Relaxed point defects in MgGa3SnP5 (P1)

Each is one defect in a periodic cell, named by the atoms that it adds and removes. Nearby atoms may have rearranged, and its site needn't be the most stable one. Unless it was free, the lattice is the bulk crystal's, which may come from another functional.

Mg in place of one P atom (Ga15Mg6P24Sn5, charge +3), relaxed in r2SCAN:
50
Lattice="8.0179 6.7532 -0.0234 -3.4493 2.8749 9.4808 3.4409 -8.7021 4.7582" pbc="T T T"
Mg 5.749 3.669 0.932
P 3.38 2.907 1.233
Ga 3.449 0.634 1.84
P 1.249 -0.237 2.25
Ga 1.186 -2.545 2.886
P 6.985 3.414 3.098
Ga 6.815 1.167 3.802
P 4.608 0.471 3.902
Ga 0.103 1.11 3.851
P 5.846 7.155 3.916
P 3.494 -6.473 3.963
Mg 9.144 -0.728 4.444
Sn 4.571 -1.873 4.741
Sn 5.722 4.79 4.77
P 2.22 -2.657 4.986
P 3.336 4.099 4.979
Mg 3.372 1.704 5.706
Mg 2.378 -5.001 5.753
P 7.932 0.913 5.935
P 1.034 0.887 5.983
Ga 1.152 -1.349 6.631
Ga 2.237 5.387 6.615
P 5.684 -2.204 7.004
P 6.959 4.565 6.967
Ga 7.729 -1.152 7.055
Ga 5.732 -4.527 7.641
Ga 0.022 2.253 7.6
Ga 6.861 2.313 7.657
P 4.683 1.426 7.842
P 3.555 -5.351 7.9
P -2.136 1.371 7.885
Ga 4.552 -0.816 8.602
P 3.526 5.303 8.615
Ga 5.825 5.886 8.589
P 2.325 -1.512 8.683
Sn 3.395 2.926 9.37
Sn 2.339 -3.876 9.512
Sn 4.552 9.374 9.527
P 1.06 2.149 9.716
P 7.979 2.098 9.697
Mg 1.073 -0.255 10.454
Mg 8.047 -0.269 10.503
P 5.664 -1.072 10.675
P -1.261 -1.074 10.759
Ga 6.932 3.436 11.321
P 4.604 2.628 11.677
P 3.475 -4.134 11.763
Ga 4.312 0.271 11.922
P 2.325 -0.564 12.666
Ga 2.324 -2.836 13.392

Mg in place of one P atom (Ga15Mg6P24Sn5, charge +5), relaxed in r2SCAN:
50
Lattice="8.0179 6.7532 -0.0234 -3.4493 2.8749 9.4808 3.4409 -8.7021 4.7582" pbc="T T T"
Mg 6.003 3.725 0.939
Ga 3.576 -0.023 2.041
P 1.205 -0.214 2.229
Ga 1.149 -2.659 2.893
P 6.958 3.342 3.161
Ga 6.99 1.081 3.873
P 5.847 7.219 3.881
P 3.545 -6.357 3.96
P 4.72 0.388 3.969
Ga 0.061 1.12 3.971
Sn 4.592 -1.973 4.826
Sn 5.836 4.889 4.775
P 9.047 -2.662 4.959
P 2.199 -2.606 4.978
P 3.474 4.082 5.062
Mg 2.188 -4.962 5.7
Mg 3.437 1.665 5.724
P 1.098 0.932 6.011
P 7.938 0.91 5.988
Mg 4.83 -6.522 6.112
Ga 1.133 -1.31 6.633
Ga 8.105 -1.303 6.627
Ga 2.339 5.46 6.635
P 5.857 -2.062 7.008
P 6.979 4.589 6.994
Ga -0.042 2.264 7.545
Ga 6.905 2.291 7.576
P -2.168 1.368 7.8
P 4.736 1.464 7.845
P 3.603 -5.297 7.872
Ga 5.599 -4.062 8.081
P 2.422 -1.431 8.608
Ga 4.669 -0.732 8.636
P 3.542 5.246 8.639
Ga 5.806 5.905 8.578
Sn 4.562 9.485 9.356
Sn 2.267 -3.742 9.452
Sn 3.566 2.906 9.486
P 1.133 2.245 9.607
P 7.969 2.156 9.686
Mg 1.16 -0.197 10.386
Mg 8.016 -0.243 10.404
P -1.188 -0.98 10.714
P 5.67 -1.028 10.713
Ga 6.844 3.523 11.239
P 3.562 -4.153 11.616
P 4.688 2.65 11.737
Ga 4.651 0.333 12.291
P 2.425 -0.446 12.61
Ga 2.192 -2.7 12.743

Mg in place of one P atom (Ga15Mg6P24Sn5, charge -1), loosely relaxed in r2SCAN:
50
Lattice="8.0179 6.7532 -0.0234 -3.4493 2.8749 9.4808 3.4409 -8.7021 4.7582" pbc="T T T"
Mg 5.633 4.494 0.733
P 3.438 3.01 1.199
Ga 3.525 0.728 1.867
P 1.358 -0.185 2.319
Ga 1.164 -2.528 2.901
P 6.921 3.481 2.978
Ga 6.939 1.19 3.794
P 4.705 0.45 3.898
Ga 0.049 1.089 3.889
P 3.425 -6.585 3.989
P 5.79 7.216 4.036
Mg 9.107 -1.054 4.506
Sn 4.619 -1.941 4.729
Sn 5.75 4.825 4.753
P 2.224 -2.702 5.001
P 3.343 4.104 4.95
Mg 2.287 -5.094 5.744
Mg 3.448 1.707 5.662
P 7.932 0.783 5.961
P 1.118 0.884 5.971
Ga 1.12 -1.371 6.623
Ga 2.266 5.45 6.581
Ga 8.015 -1.729 6.736
P 5.673 -2.142 7.023
P 6.929 4.509 6.971
Ga 5.69 -4.462 7.604
Ga 6.886 2.196 7.59
Ga 0.078 2.259 7.576
P 3.527 -5.353 7.905
P -2.056 1.366 7.856
P 4.643 1.495 7.854
Ga 4.507 -0.78 8.575
Ga 5.767 5.885 8.561
P 2.272 -1.502 8.678
P 3.421 5.487 8.665
Sn 2.303 -3.871 9.52
Sn 3.437 3.062 9.453
Sn 4.622 9.208 9.628
P 7.946 2.101 9.703
P 1.093 2.215 9.71
Mg 1.018 -0.207 10.423
P 5.571 -1.035 10.617
Mg 7.955 -0.264 10.566
P -1.297 -1.083 10.745
Ga 6.84 3.406 11.35
P 4.584 2.567 11.68
P 3.475 -4.115 11.757
Ga 4.551 0.062 12.422
P 2.246 -0.606 12.553
Ga 2.239 -2.821 13.407

Mg in place of one P atom (Ga15Mg6P24Sn5, charge -3), loosely relaxed in r2SCAN:
50
Lattice="8.0179 6.7532 -0.0234 -3.4493 2.8749 9.4808 3.4409 -8.7021 4.7582" pbc="T T T"
Mg 5.685 3.662 0.89
P 3.311 2.77 1.203
Ga 3.398 0.356 1.944
P 1.127 -0.272 2.181
Ga 1.118 -2.565 2.928
P 6.939 3.3 3.117
P 5.694 -3.238 3.291
Mg 4.58 2.198 3.383
Ga 0.065 1.093 3.834
P 3.535 -6.322 3.92
P 5.804 7.176 3.909
Ga 6.811 0.892 4.02
Sn 4.507 -0.615 4.297
Sn 11.397 -1.931 4.729
Sn 5.807 4.829 4.789
P 2.308 -2.598 4.903
P 9.013 -2.654 4.959
P 3.411 3.967 4.999
Mg 2.311 -4.949 5.669
Mg 3.388 1.498 5.883
P 0.996 0.851 5.976
P 8.029 0.874 6.061
Ga 1.164 -1.451 6.542
Ga 2.281 5.36 6.616
Ga 7.906 -1.406 6.681
P 5.707 -2.178 6.865
P 6.942 4.547 7.038
Ga 5.764 -4.404 7.575
Ga -0.037 2.224 7.564
Ga 6.891 2.208 7.617
P 3.586 -5.345 7.848
P -2.244 1.399 7.888
P 4.706 1.365 7.979
P 2.354 -1.514 8.646
Ga 4.691 -0.964 8.596
Ga 5.743 5.893 8.626
P 3.482 5.172 8.666
Sn 2.356 -3.88 9.474
P 1.041 2.083 9.647
Sn 3.459 2.819 9.595
P 7.981 2.13 9.719
Mg 7.974 -0.283 10.449
Mg 1.165 -0.291 10.542
P -1.255 -1.037 10.75
P 5.63 -1.085 10.762
Ga 6.875 3.446 11.357
P 3.504 -4.161 11.73
P 4.691 2.598 11.802
Ga 4.429 0.248 12.337
Ga 2.349 -2.629 13.256

Mg in place of one P atom (Ga15Mg6P24Sn5, charge +2, atomic moments summing to 0.5 μB), loosely relaxed in r2SCAN:
50
Lattice="8.0179 6.7532 -0.0234 -3.4493 2.8749 9.4808 3.4409 -8.7021 4.7582" pbc="T T T"
Mg 5.677 3.643 0.946
P 3.283 2.991 1.2
Ga 3.274 0.771 1.737
P 1.176 -0.176 2.268
Mg 5.482 -0.66 2.638
Ga 1.196 -2.478 2.904
P 6.974 3.459 3.103
P 3.451 -6.292 3.949
Ga -0.005 1.122 3.917
Ga 7.356 1.343 3.896
P 5.759 7.194 3.944
Sn 3.446 -8.667 4.766
Sn 5.703 4.84 4.788
P 2.158 -2.668 5.041
P 9.075 -2.647 5.013
Sn 4.482 -1.686 5.038
P 3.351 3.975 4.988
Mg 3.471 1.487 5.575
Mg 2.255 -5.054 5.784
P 1.059 0.885 5.993
P 7.876 0.877 6.05
Ga 2.247 5.371 6.596
Ga 1.073 -1.358 6.667
Ga 7.977 -1.404 6.682
P 6.88 4.599 7.013
P 5.773 -2.199 7.139
Ga -0.044 2.282 7.544
Ga 6.829 2.306 7.628
Ga 5.676 -4.495 7.682
P 4.67 1.374 7.817
P 3.493 -5.342 7.93
P -2.214 1.446 7.871
P 3.467 5.303 8.625
Ga 5.734 5.96 8.598
P 2.327 -1.506 8.686
Ga 4.595 -0.836 8.69
Sn 3.454 2.936 9.34
Sn 2.274 -3.862 9.53
P 1.039 2.193 9.719
P 7.894 2.152 9.722
Mg 1.061 -0.287 10.451
Mg 7.935 -0.244 10.475
P -1.306 -0.998 10.744
P 5.585 -1.044 10.782
Ga 6.901 3.525 11.341
P 4.582 2.646 11.697
P 3.447 -4.082 11.77
Ga 4.542 0.27 12.421
P 2.259 -0.341 12.723
Ga 2.241 -2.699 13.333

Mg in place of one P atom (Ga15Mg6P24Sn5, charge +4, atomic moments summing to 0.4 μB), relaxed in r2SCAN:
50
Lattice="8.0179 6.7532 -0.0234 -3.4493 2.8749 9.4808 3.4409 -8.7021 4.7582" pbc="T T T"
Mg 5.796 3.67 0.945
Ga 3.581 0.094 1.987
P 1.221 -0.207 2.224
Ga 1.141 -2.627 2.872
P 6.942 3.362 3.119
Ga 0.069 1.117 3.943
Ga 6.982 1.11 3.858
P 5.846 7.221 3.872
P 3.549 -6.36 3.962
P 4.713 0.418 3.951
Sn 4.589 -1.955 4.793
Sn 5.832 4.885 4.765
P 9.055 -2.669 4.964
P 2.195 -2.62 4.968
P 3.465 4.098 5.059
Mg 2.218 -4.988 5.697
Mg 3.432 1.679 5.718
P 1.095 0.917 5.999
P 7.943 0.922 5.974
Mg 5.038 -6.432 6.11
Ga 1.135 -1.326 6.634
Ga 8.087 -1.302 6.613
Ga 2.335 5.464 6.637
P 5.842 -2.069 6.992
P 6.961 4.594 6.999
Ga -0.022 2.25 7.558
Ga 6.906 2.289 7.578
P -2.168 1.384 7.815
P 4.732 1.461 7.84
P 3.588 -5.31 7.872
Ga 5.628 -4.12 8.009
P 2.414 -1.463 8.617
Ga 4.656 -0.747 8.63
Ga 5.787 5.921 8.596
P 3.516 5.265 8.663
Sn 4.571 9.509 9.387
Sn 2.284 -3.778 9.474
Sn 3.552 2.906 9.476
P 1.148 2.171 9.611
P 7.964 2.158 9.695
Mg 1.157 -0.24 10.403
Mg 8.021 -0.244 10.409
P -1.196 -0.993 10.722
P 5.667 -1.02 10.711
Ga 6.856 3.511 11.278
P 3.567 -4.158 11.648
P 4.679 2.655 11.73
Ga 4.643 0.343 12.302
P 2.426 -0.452 12.602
Ga 2.256 -2.716 12.886

Mg in place of one P atom (Ga15Mg6P24Sn5, charge -2, atomic moments summing to 0.4 μB), relaxed in r2SCAN:
50
Lattice="8.0179 6.7532 -0.0234 -3.4493 2.8749 9.4808 3.4409 -8.7021 4.7582" pbc="T T T"
Mg 5.707 3.662 0.881
P 3.318 2.779 1.202
Ga 3.385 0.354 1.983
P 1.111 -0.256 2.174
Ga 1.112 -2.541 2.879
P 6.966 3.299 3.119
Mg 4.629 2.146 3.352
Ga 0.043 1.098 3.826
P 3.519 -6.306 3.931
P 5.791 7.164 3.907
Ga 6.799 0.906 4.064
Sn 4.495 -1.009 4.483
Sn 5.814 4.82 4.775
P 9.034 -2.654 4.947
P 2.249 -2.605 4.908
P 3.425 3.934 4.971
Mg 2.315 -4.96 5.695
Mg 3.395 1.464 5.879
P 0.988 0.869 5.965
P 8.043 0.884 6.078
Ga 1.144 -1.417 6.572
Ga 2.282 5.339 6.619
Ga 7.942 -1.396 6.668
P 5.738 -2.183 6.907
P 6.942 4.541 7.021
Ga 5.759 -4.44 7.578
Ga 6.91 2.215 7.635
Ga -0.037 2.261 7.572
P 3.574 -5.34 7.866
P -2.232 1.411 7.859
P 4.719 1.382 7.966
P 2.363 -1.522 8.644
Ga 4.68 -0.934 8.6
P 3.509 5.184 8.644
Ga 5.762 5.91 8.601
Sn 2.333 -3.881 9.483
Sn 3.448 2.842 9.57
P 1.035 2.119 9.658
P 7.963 2.141 9.747
Mg 7.966 -0.279 10.438
Mg 1.134 -0.268 10.464
P 5.625 -1.101 10.749
P -1.258 -1.028 10.731
Ga 6.859 3.473 11.37
P 3.478 -4.104 11.742
P 4.655 2.638 11.787
Ga 4.49 0.293 12.319
P 2.267 -0.309 12.684
Ga 2.311 -2.6 13.308
Sn 7.968 0.945 14.188

Ga in place of one P atom (Ga16Mg5P24Sn5, charge -2), relaxed in r2SCAN:
50
Lattice="8.0179 6.7532 -0.0234 -3.4493 2.8749 9.4808 3.4409 -8.7021 4.7582" pbc="T T T"
Mg 5.689 3.61 0.983
P 3.313 2.857 1.168
Ga 3.436 0.608 1.868
P 1.198 -0.219 2.183
Ga 1.163 -2.51 2.873
P 7.026 3.379 3.108
Ga 0.047 1.085 3.827
P 3.507 -6.349 3.907
Ga 4.592 0.644 3.927
Ga 6.894 1.119 3.914
P 5.79 7.169 3.893
Sn 11.427 -1.962 4.731
Sn 4.597 -1.775 4.739
Sn 5.761 4.795 4.732
P 2.226 -2.698 4.972
P 9.035 -2.69 4.967
P 3.357 4.096 4.985
Mg 2.298 -5.074 5.711
Mg 3.342 1.721 5.813
P 1.001 0.879 5.959
P 7.982 0.896 6.015
Ga 1.139 -1.384 6.589
Ga 7.972 -1.366 6.632
Ga 2.276 5.425 6.604
P 5.767 -2.21 7.005
P 6.924 4.562 6.984
Ga 5.765 -4.513 7.607
Ga -0.034 2.244 7.556
Ga 6.881 2.237 7.593
P 3.566 -5.351 7.866
P -2.237 1.409 7.852
P 4.677 1.426 7.907
P 2.347 -1.503 8.647
Ga 4.63 -0.849 8.607
Ga 5.751 5.911 8.597
P 3.486 5.234 8.655
Sn 2.33 -3.875 9.47
Sn 3.439 2.87 9.541
P 1.024 2.162 9.648
P 7.959 2.148 9.698
Mg 7.972 -0.264 10.424
Mg 1.099 -0.219 10.438
P -1.252 -1.038 10.728
P 5.605 -1.019 10.745
Ga 6.859 3.448 11.34
P 3.485 -4.129 11.714
P 4.654 2.658 11.762
Ga 4.503 0.334 12.343
P 2.321 -0.509 12.6
Ga 2.317 -2.743 13.309

Ga in place of one P atom (Ga16Mg5P24Sn5, charge -1, atomic moments summing to 0.4 μB), relaxed in r2SCAN:
50
Lattice="8.0179 6.7532 -0.0234 -3.4493 2.8749 9.4808 3.4409 -8.7021 4.7582" pbc="T T T"
Mg 5.69 3.615 0.973
P 3.305 2.889 1.165
Ga 3.355 0.654 1.831
P 1.171 -0.209 2.187
Ga 1.178 -2.501 2.869
P 7.033 3.404 3.099
Ga 4.711 0.5 3.775
Ga 0.029 1.096 3.837
P 3.5 -6.338 3.909
Ga 6.972 1.181 3.929
P 5.779 7.177 3.897
Sn 5.769 4.811 4.737
Sn 4.575 -1.86 4.797
P 2.197 -2.706 4.988
P 9.042 -2.685 4.964
P 3.374 4.071 4.971
Mg 2.307 -5.08 5.728
Mg 3.363 1.697 5.778
P 1.018 0.867 5.957
P 7.991 0.896 6.028
Ga 1.129 -1.388 6.616
Ga 7.978 -1.37 6.629
Ga 2.276 5.406 6.606
P 5.772 -2.209 7.029
P 6.918 4.562 6.991
Ga 5.753 -4.509 7.614
Ga -0.023 2.249 7.563
Ga 6.886 2.24 7.604
P -2.224 1.408 7.847
P 3.559 -5.344 7.884
P 4.681 1.412 7.887
Ga 4.619 -0.851 8.622
P 3.486 5.239 8.648
Ga 5.749 5.916 8.598
P 2.341 -1.505 8.664
Sn 2.315 -3.875 9.489
Sn 3.434 2.88 9.516
P 7.944 2.145 9.711
P 1.019 2.18 9.67
Mg 7.963 -0.264 10.432
Mg 1.088 -0.209 10.438
P -1.257 -1.03 10.727
P 5.6 -1.032 10.746
Ga 6.855 3.464 11.342
P 3.485 -4.123 11.722
P 4.641 2.661 11.748
Ga 4.508 0.33 12.35
P 2.314 -0.492 12.602
Ga 2.306 -2.737 13.305
Sn 7.981 0.921 14.195

Sn in place of one P atom (Ga15Mg5P24Sn6, charge -1), relaxed in r2SCAN:
50
Lattice="8.0179 6.7532 -0.0234 -3.4493 2.8749 9.4808 3.4409 -8.7021 4.7582" pbc="T T T"
Mg 5.697 3.615 0.974
P 3.316 2.874 1.152
Ga 3.371 0.613 1.743
P 1.177 -0.215 2.17
Ga 1.177 -2.505 2.855
P 7.036 3.399 3.1
Ga 0.038 1.092 3.823
P 3.506 -6.343 3.904
Ga 7.046 1.159 3.895
P 5.787 7.17 3.885
Sn 4.573 0.632 3.979
Sn 5.768 4.807 4.74
Sn 4.594 -1.955 4.786
P 2.193 -2.718 4.976
P 9.032 -2.689 4.965
P 3.361 4.125 4.987
Mg 2.306 -5.089 5.723
Mg 3.249 1.826 5.947
P 0.968 0.87 5.962
P 7.995 0.891 6.032
Ga 1.137 -1.383 6.605
Ga 7.974 -1.375 6.628
Ga 2.273 5.437 6.612
P 5.775 -2.224 7.03
P 6.926 4.564 6.987
Ga -0.056 2.251 7.549
Ga 5.765 -4.528 7.618
Ga 6.886 2.247 7.594
P -2.244 1.409 7.85
P 3.571 -5.35 7.871
P 4.689 1.43 7.931
P 2.351 -1.507 8.648
Ga 4.621 -0.845 8.616
Ga 5.752 5.914 8.593
P 3.489 5.238 8.654
Sn 2.328 -3.877 9.471
Sn 3.446 2.885 9.545
P 1.033 2.152 9.627
P 7.962 2.144 9.694
Mg 7.973 -0.265 10.418
Mg 1.089 -0.225 10.421
P -1.253 -1.036 10.72
P 5.607 -1.017 10.743
Ga 6.879 3.456 11.328
P 3.488 -4.127 11.71
P 4.677 2.651 11.751
Ga 4.518 0.331 12.344
P 2.333 -0.523 12.571
Ga 2.313 -2.753 13.294
Sn 7.966 0.917 14.194

Sn in place of one Mg atom (Ga15Mg4P25Sn6, charge +2), loosely relaxed in r2SCAN:
50
Lattice="8.0179 6.7532 -0.0234 -3.4493 2.8749 9.4808 3.4409 -8.7021 4.7582" pbc="T T T"
Sn 5.702 3.639 0.947
P 3.325 2.846 1.236
Ga 3.458 0.546 1.889
P 1.209 -0.211 2.249
Ga 1.182 -2.528 2.84
P 6.963 3.371 3.128
P 3.508 -6.331 3.937
P 4.635 0.425 3.922
Ga 6.892 1.05 3.855
Ga 0.042 1.13 3.868
P 5.793 7.209 3.88
Sn 4.574 -1.946 4.752
Sn 5.706 4.879 4.767
P 2.179 -2.673 4.968
P 9.09 -2.643 4.965
P 3.345 4.093 4.984
Mg 2.259 -5.066 5.715
Mg 3.386 1.686 5.708
P 1.035 0.901 5.971
P 7.917 0.904 5.957
Ga 1.121 -1.343 6.617
Ga 2.216 5.427 6.582
Ga 7.965 -1.336 6.655
P 5.758 -2.163 6.992
P 6.912 4.571 6.973
Ga -0.002 2.258 7.581
Ga 6.86 2.253 7.589
Ga 5.712 -4.448 7.654
P -2.198 1.415 7.838
P 4.672 1.427 7.848
P 3.542 -5.336 7.856
P 2.342 -1.507 8.643
Ga 4.592 -0.819 8.608
P 3.498 5.224 8.635
Ga 5.8 5.948 8.605
Sn 2.308 -3.866 9.477
Sn 3.446 2.82 9.514
Sn -3.364 2.883 9.478
P 1.046 2.144 9.698
P 7.939 2.154 9.684
Mg 1.1 -0.263 10.433
Mg 7.979 -0.238 10.426
P -1.256 -1.05 10.736
P 5.624 -1.034 10.712
Ga 6.875 3.449 11.345
P 3.473 -4.129 11.726
P 4.645 2.622 11.741
Ga 4.54 0.29 12.306
P 2.358 -0.519 12.599
Ga 2.316 -2.768 13.299

Sn in place of one Mg atom (Ga15Mg4P25Sn6, charge +1, atomic moments summing to 0.5 μB), loosely relaxed in r2SCAN:
50
Lattice="8.0179 6.7532 -0.0234 -3.4493 2.8749 9.4808 3.4409 -8.7021 4.7582" pbc="T T T"
Sn 5.693 3.618 0.989
P 3.253 2.83 1.202
Ga 3.451 0.554 1.88
P 1.218 -0.214 2.246
Ga 1.222 -2.521 2.861
P 7.044 3.387 3.199
P 3.479 -6.33 3.924
P 4.655 0.44 3.905
Ga 0.056 1.126 3.868
Ga 6.915 1.074 3.867
P 5.808 7.208 3.889
Sn 4.598 -1.929 4.768
Sn 5.72 4.871 4.777
P 9.075 -2.628 4.946
P 2.207 -2.661 4.978
P 3.343 4.091 4.966
Mg 2.257 -5.057 5.709
Mg 3.394 1.685 5.697
P 1.041 0.906 5.978
P 7.924 0.905 5.972
Ga 1.131 -1.344 6.62
Ga 2.223 5.417 6.58
Ga 7.992 -1.337 6.657
P 5.794 -2.164 7.005
P 6.924 4.571 6.981
Ga 5.709 -4.459 7.634
Ga -0.027 2.261 7.575
Ga 6.85 2.252 7.59
P 3.537 -5.338 7.849
P -2.218 1.413 7.841
P 4.659 1.418 7.846
P 2.348 -1.502 8.647
Ga 4.605 -0.829 8.606
P 3.51 5.211 8.607
Ga 5.798 5.941 8.603
Sn 2.299 -3.869 9.474
Sn 3.425 2.829 9.504
Sn -3.391 2.883 9.482
P 1.025 2.142 9.684
P 7.928 2.147 9.685
Mg 1.093 -0.259 10.431
Mg 7.975 -0.245 10.425
P -1.255 -1.055 10.739
P 5.622 -1.039 10.715
Ga 6.852 3.436 11.343
P 3.466 -4.123 11.725
P 4.63 2.623 11.735
Ga 4.534 0.292 12.304
P 2.349 -0.515 12.592
Ga 2.28 -2.767 13.289

Ga in place of one Mg atom (Ga31Mg9P50Sn10, charge +1), relaxed in r2SCAN:
100
Lattice="13.7539 -0.0078 -0.0139 -6.8637 -11.5692 -4.7087 -1.1326 -0.9299 -14.2225" pbc="T T T"
Sn -7.967 -12.481 -18.905
Sn -1.105 -12.489 -18.887
P 2.218 -9.659 -17.691
P -4.556 -9.606 -17.708
Ga -4.527 -11.903 -17.059
Ga 2.32 -11.916 -17.054
Ga 1.154 -8.285 -16.113
Ga 8.063 -8.272 -16.081
P -1.091 -9.118 -15.904
P 5.873 -9.151 -15.842
Ga -1.113 -11.392 -15.084
Ga 5.801 -11.394 -15.066
Ga 0.053 -4.624 -15.081
Ga 6.916 -4.617 -15.075
P -3.365 -12.064 -15.009
P 3.534 -12.075 -15.015
P -2.215 -5.298 -15.03
P 4.658 -5.312 -15.042
Sn -2.274 -7.653 -14.195
Sn 4.627 -7.68 -14.217
P -4.65 -8.404 -13.964
P 2.215 -8.416 -14.001
P 3.374 -1.658 -14
P 10.258 -1.653 -14.002
Mg -4.604 -10.807 -13.213
Mg 2.281 -10.811 -13.233
Mg 3.42 -4.062 -13.243
Mg 10.295 -4.049 -13.246
P -0.093 -11.561 -12.962
P 1.059 -4.839 -12.972
P 7.937 -4.836 -12.971
P -6.96 -11.593 -12.933
Ga 1.158 -7.094 -12.339
Ga 8.016 -7.091 -12.335
P -1.069 -7.927 -11.968
P 5.792 -7.928 -11.964
P 6.953 -1.164 -11.955
P 0.098 -1.132 -11.968
Ga 0.022 -3.467 -11.356
Ga -1.149 -10.237 -11.313
Ga 5.734 -10.244 -11.334
Ga 6.886 -3.491 -11.346
P -3.344 -11.085 -11.052
P 3.541 -11.088 -11.067
P -2.177 -4.311 -11.083
P 4.69 -4.326 -11.086
Ga -2.246 -6.569 -10.353
P 2.367 -7.254 -10.299
P -4.512 -7.245 -10.29
Ga 4.632 -6.58 -10.343
Sn 3.469 -2.865 -9.458
Sn 10.352 -2.873 -9.457
Sn -4.568 -9.606 -9.439
Sn 2.33 -9.61 -9.444
P -0.063 -10.336 -9.197
P 6.794 -10.349 -9.222
P 1.075 -3.586 -9.247
P 7.954 -3.59 -9.246
Mg 1.123 -5.99 -8.516
Mg 7.992 -5.996 -8.515
P -1.237 -6.774 -8.229
P 5.635 -6.783 -8.224
Ga -1.166 -9.012 -7.568
Ga 5.734 -9.028 -7.563
Ga -0.003 -2.28 -7.596
Ga 6.871 -2.26 -7.616
P -3.37 -9.862 -7.204
P 3.49 -9.865 -7.188
P 4.648 -3.097 -7.221
P 11.537 -3.128 -7.207
Ga -2.3 -5.451 -6.603
Ga 4.593 -5.419 -6.611
P 2.394 -6.274 -6.355
P 9.259 -6.264 -6.351
Ga -4.512 -8.502 -5.606
Ga 2.333 -8.504 -5.565
P 1.193 -2.465 -5.551
P 8.085 -2.425 -5.573
Ga 3.466 -1.773 -5.6
Ga 10.355 -1.771 -5.615
P 6.978 -9.194 -5.525
P 0.015 -9.144 -5.462
Sn 1.189 -4.828 -4.709
Sn 8.038 -4.787 -4.728
P -1.221 -5.633 -4.463
P 5.654 -5.537 -4.503
Ga -1.167 -7.927 -3.751
Mg 5.711 -7.935 -3.757
Mg -0.034 -1.177 -3.769
Mg 6.84 -1.176 -3.777
P 4.484 -1.965 -3.491
P 11.368 -1.999 -3.506
Ga 4.585 -4.216 -2.857
Ga -2.311 -4.242 -2.828
P 2.356 -5.04 -2.472
P 9.214 -5.033 -2.48
Ga 3.428 -0.613 -1.88
Ga 10.317 -0.625 -1.882
P 1.234 -1.448 -1.611
P 8.108 -1.429 -1.613

Sn in place of one Ga atom (Ga29Mg10P50Sn11, charge +1), relaxed in r2SCAN:
100
Lattice="13.7539 -0.0078 -0.0139 -6.8637 -11.5692 -4.7087 -1.1326 -0.9299 -14.2225" pbc="T T T"
P 2.208 -9.656 -17.706
Sn -4.568 -11.912 -17.051
Ga 2.311 -11.905 -17.068
Ga 1.163 -8.295 -16.091
Ga 8.011 -8.257 -16.063
P -1.033 -9.137 -15.812
P 5.836 -9.14 -15.828
Ga -1.024 -11.376 -15.059
P 4.668 -5.32 -15.052
Ga 0.046 -4.643 -15.089
Ga 6.927 -4.632 -15.086
P 3.504 -12.074 -15.023
Ga 5.751 -11.368 -15.036
P -2.216 -5.309 -15.036
P -3.292 -12.077 -14.894
Sn -2.251 -7.666 -14.185
Sn 4.62 -7.675 -14.192
P 3.44 -1.731 -14.088
P -4.644 -8.402 -13.975
P 2.228 -8.408 -13.987
P 10.23 -1.662 -14.013
Mg 10.293 -4.063 -13.262
Mg -4.62 -10.779 -13.178
Mg 2.285 -10.803 -13.224
Mg 3.424 -4.113 -13.244
P 1.055 -4.844 -12.975
P 7.935 -4.844 -12.978
P -6.964 -11.592 -12.939
P -0.069 -11.595 -12.936
Ga 1.154 -7.099 -12.334
Ga 8.029 -7.097 -12.337
P 5.806 -7.925 -11.958
P -0.059 -1.2 -11.954
P 6.953 -1.172 -11.974
P -1.071 -7.917 -11.95
Ga 6.891 -3.493 -11.358
Ga -1.132 -10.232 -11.331
Ga 5.739 -10.24 -11.333
Ga -0.01 -3.538 -11.341
P -3.321 -11.08 -11.057
P 3.551 -11.085 -11.071
P -2.208 -4.335 -11.083
P 4.695 -4.332 -11.093
P -4.509 -7.253 -10.289
P 2.369 -7.25 -10.298
Ga -2.246 -6.583 -10.332
Ga 4.636 -6.586 -10.341
Sn 2.33 -9.612 -9.452
Sn 10.343 -2.866 -9.465
Sn -4.556 -9.611 -9.445
Sn 3.476 -2.916 -9.436
P 7.951 -3.595 -9.255
P 6.811 -10.357 -9.232
P -0.063 -10.347 -9.231
P 1.069 -3.59 -9.246
Mg 1.122 -6 -8.505
Mg 7.996 -5.997 -8.521
P -1.238 -6.777 -8.219
P 5.641 -6.781 -8.227
Ga -1.137 -9.029 -7.593
Ga 5.727 -9.034 -7.6
Ga -0.007 -2.277 -7.594
Ga 6.881 -2.283 -7.606
P -3.364 -9.856 -7.209
P 3.507 -9.864 -7.212
P 4.662 -3.118 -7.213
P 11.528 -3.111 -7.232
Ga -2.288 -5.42 -6.604
Ga 4.591 -5.437 -6.602
P 9.265 -6.255 -6.361
P 2.392 -6.265 -6.349
P 0.075 -9.189 -5.554
P 6.94 -9.191 -5.556
Ga -4.56 -8.499 -5.642
Ga 2.346 -8.513 -5.602
P 1.218 -2.438 -5.568
P 8.093 -2.439 -5.571
Ga 3.479 -1.766 -5.619
Ga 10.358 -1.768 -5.619
Sn 6.873 -11.561 -4.753
Sn 0.091 -11.543 -4.718
Sn 1.178 -4.796 -4.721
Sn 8.045 -4.797 -4.724
P -1.217 -5.52 -4.503
P 5.659 -5.54 -4.5
Mg -1.119 -7.905 -3.761
Mg 5.696 -7.937 -3.761
Mg -0.029 -1.183 -3.782
Mg 6.844 -1.18 -3.789
P -3.528 -8.593 -3.514
P 4.488 -1.975 -3.51
P 11.37 -1.974 -3.508
Ga 4.574 -4.227 -2.859
Ga -2.294 -4.215 -2.849
P 2.352 -5.047 -2.479
P 9.229 -5.032 -2.485
Ga 3.412 -0.608 -1.935
Ga 10.312 -0.616 -1.904
P 1.236 -1.459 -1.615
P 8.121 -1.461 -1.637
